Relaxed surfaces of ZrCuSiAs (P4/nmm)

Miller indices refer to the conventional cell with roughly a = 3.7 Å, c = 9.7 Å. A slab's termination, or an adsorbate's site, needn't be the most stable one. Unless it was free, the lattice is the bulk crystal's, which may come from another functional.

A (102) slab with O added as an adsorbate (As12Cu12OSi12Zr12), relaxed in RPBE with the first 24 atoms held:
49
Lattice="7.3899 0 0 0 12.253 0 0 0 22.3683" pbc="T T F"
Si 0.924 4.389 6.372
Si 4.619 4.389 6.372
Cu 0.924 10.562 6.411
Cu 4.619 10.562 6.411
As 0.924 8.135 6.549
As 4.619 8.135 6.549
Zr 0.924 1.712 6.633
Zr 4.619 1.712 6.633
As 2.771 12.01 7.016
As 6.466 12.01 7.016
Zr 2.771 6.26 7.654
Zr 6.466 6.26 7.654
Cu 2.771 9.383 7.699
Cu 6.466 9.383 7.699
Si 2.771 3.446 7.774
Si 6.466 3.446 7.774
Cu 0.924 8.332 9.151
Cu 4.619 8.332 9.151
Zr 0.924 11.645 9.236
Zr 4.619 11.645 9.236
Si 0.924 2.242 9.281
Si 4.619 2.242 9.281
As 0.924 5.803 9.642
As 4.619 5.803 9.642
As 2.771 9.776 10.231
As 6.466 9.77 10.202
Si 2.771 1.106 10.576
Si 6.466 1.108 10.58
Zr 2.771 3.947 10.626
Zr 6.466 3.948 10.626
Cu 6.466 7.249 10.712
Cu 2.771 7.255 10.721
Si 0.9 12.157 12.039
Si 4.642 12.157 12.039
Cu 0.921 6.219 12.178
Cu 4.622 6.219 12.178
Zr 0.894 9.342 12.216
Zr 4.648 9.342 12.216
As 0.918 3.587 12.852
As 4.624 3.587 12.852
Zr 6.466 1.643 13.235
Zr 2.771 1.589 13.306
As 2.771 7.453 13.324
As 6.466 7.465 13.326
Cu 2.771 5.021 13.449
Si 2.771 11.129 13.443
Cu 6.466 5.026 13.473
Si 6.466 11.196 13.48
O 2.771 0.079 14.657

A (102) slab with O added as an adsorbate (As12Cu12OSi12Zr12), relaxed in RPBE with the first 24 atoms held:
49
Lattice="7.3899 0 0 0 12.253 0 0 0 22.3683" pbc="T T F"
Si 0.924 4.389 6.372
Si 4.619 4.389 6.372
Cu 0.924 10.562 6.411
Cu 4.619 10.562 6.411
As 0.924 8.135 6.549
As 4.619 8.135 6.549
Zr 0.924 1.712 6.633
Zr 4.619 1.712 6.633
As 2.771 12.01 7.016
As 6.466 12.01 7.016
Zr 2.771 6.26 7.654
Zr 6.466 6.26 7.654
Cu 2.771 9.383 7.699
Cu 6.466 9.383 7.699
Si 2.771 3.446 7.774
Si 6.466 3.446 7.774
Cu 0.924 8.332 9.151
Cu 4.619 8.332 9.151
Zr 0.924 11.645 9.236
Zr 4.619 11.645 9.236
Si 0.924 2.242 9.281
Si 4.619 2.242 9.281
As 0.924 5.803 9.642
As 4.619 5.803 9.642
As 2.77 9.781 10.195
As 6.467 9.781 10.195
Si 2.77 1.105 10.644
Si 6.467 1.105 10.644
Zr 2.79 3.944 10.629
Zr 6.448 3.944 10.629
Cu 2.769 7.25 10.708
Cu 6.469 7.25 10.708
Si 0.924 12.126 12.051
Cu 0.924 6.249 12.207
Cu 4.619 6.214 12.166
Zr 0.924 9.333 12.183
Zr 4.619 9.374 12.175
Si 4.619 12.163 12.165
As 0.924 3.699 12.624
As 4.619 3.488 12.958
As 2.78 7.463 13.311
As 6.457 7.463 13.311
Cu 2.809 5.021 13.447
Cu 6.429 5.02 13.447
Si 2.772 11.142 13.446
Si 6.466 11.142 13.446
Zr 2.503 1.627 13.509
Zr 6.734 1.627 13.509
O 0.924 1.542 14.75
